Relaxed structures: P21/c HfO2(10-1) on P21 Te2O5(001)

2 cells of HfO2(10-1) on 3 of Te2O5(001), with [010] along [100]; the film is strained by +4.8% and +3.9% in the plane and −4.4% along its normal. The learned potential PET-MAD placed the film on the substrate, for up to three pairs of terminations. DFT then relaxed up to 6 Å on each side of the interface, with the rest of the substrate held and the rest of the film rigid, and the same atoms of each slab alone.

The strained slab of P21/c HfO2(10-1) alone (40 Hf and 80 O atoms), relaxed in r2SCAN+rVV10:
120
Lattice="0 5.3706 0 -14.0423 0 0 0 0 32" pbc="T T F"
O -12.979 1.725 6.907
O -5.958 1.725 6.907
O -9.759 3.09 7.414
O -2.738 3.09 7.414
O -9.422 0.6 7.722
O -2.401 0.6 7.722
Hf -7.802 1.986 7.729
Hf -0.781 1.986 7.728
Hf -11.222 1.786 7.863
Hf -4.201 1.786 7.863
O -7.568 3.875 8.404
O -0.546 3.875 8.403
Hf -9.661 4.369 9.076
Hf -2.64 4.369 9.076
O -11.724 3.234 9.239
O -4.703 3.234 9.239
O -7.088 1.259 9.348
O -0.066 1.26 9.348
O -11.424 0.394 9.373
O -4.403 0.394 9.373
Hf -13.34 4.686 9.774
Hf -6.318 4.686 9.774
O -9.524 2.491 10.209
O -2.503 2.492 10.209
O -8.439 5.016 10.567
O -1.417 5.016 10.567
Hf -11.474 2.004 11.096
Hf -4.453 2.004 11.096
O -13.529 3.116 11.17
O -6.508 3.116 11.17
Hf -8.1 1.531 11.408
Hf -1.078 1.531 11.408
O -12.997 0.495 11.492
O -5.976 0.495 11.492
O -10.125 0.934 12.162
O -3.104 0.934 12.162
O -11.322 3.616 12.293
O -4.301 3.616 12.293
Hf -13.337 4.276 12.939
Hf -6.316 4.276 12.939
O -8.387 3.19 13.067
O -1.366 3.19 13.067
O -7.867 0.401 13.268
O -0.845 0.401 13.268
Hf -9.936 4.69 13.399
Hf -2.915 4.69 13.399
O -11.952 5.348 14.047
O -4.931 5.348 14.047
O -13.15 2.658 14.174
O -6.129 2.658 14.174
Hf -8.14 2.007 14.827
Hf -1.118 2.007 14.827
O -10.207 3.089 14.958
O -3.186 3.089 14.958
O -9.696 0.507 15.154
O -2.675 0.507 15.154
Hf -11.765 1.588 15.285
Hf -4.744 1.588 15.285
O -13.776 0.934 15.937
O -6.755 0.934 15.937
O -7.952 3.616 16.067
O -0.931 3.616 16.067
Hf -9.967 4.276 16.713
Hf -2.946 4.276 16.713
O -12.038 3.19 16.842
O -5.017 3.19 16.842
O -11.517 0.401 17.043
O -4.496 0.401 17.043
Hf -13.587 4.69 17.173
Hf -6.566 4.69 17.173
O -8.582 5.348 17.822
O -1.561 5.348 17.822
O -9.78 2.658 17.948
O -2.759 2.658 17.948
Hf -11.791 2.007 18.601
Hf -4.769 2.007 18.601
O -13.858 3.089 18.733
O -6.837 3.089 18.733
O -13.347 0.507 18.928
O -6.326 0.507 18.928
Hf -8.395 1.588 19.059
Hf -1.374 1.588 19.059
O -10.406 0.934 19.711
O -3.385 0.934 19.711
O -11.603 3.616 19.841
O -4.582 3.616 19.841
O -8.727 3.186 20.51
O -1.706 3.186 20.51
Hf -13.625 4.208 20.598
Hf -6.604 4.208 20.598
O -8.202 0.432 20.827
O -1.181 0.432 20.827
Hf -10.251 4.693 20.912
Hf -3.23 4.693 20.912
O -13.287 2.325 21.438
O -6.266 2.325 21.438
O -12.204 5.177 21.79
O -5.183 5.177 21.79
Hf -8.38 2.002 22.231
Hf -1.359 2.002 22.231
O -10.304 3.076 22.628
O -3.283 3.076 22.628
O -7.618 3.943 22.661
O -0.597 3.943 22.661
O -10.004 0.547 22.766
O -2.982 0.547 22.766
Hf -12.057 1.674 22.928
Hf -5.036 1.674 22.928
O -7.139 1.188 23.613
O -0.118 1.188 23.613
Hf -10.503 4.463 24.147
Hf -3.481 4.463 24.147
O -12.296 3.278 24.292
O -5.274 3.278 24.292
Hf -13.918 4.67 24.285
Hf -6.897 4.67 24.285
O -11.965 0.4 24.598
O -4.944 0.4 24.598
O -8.743 4.398 25.106
O -1.722 4.398 25.106
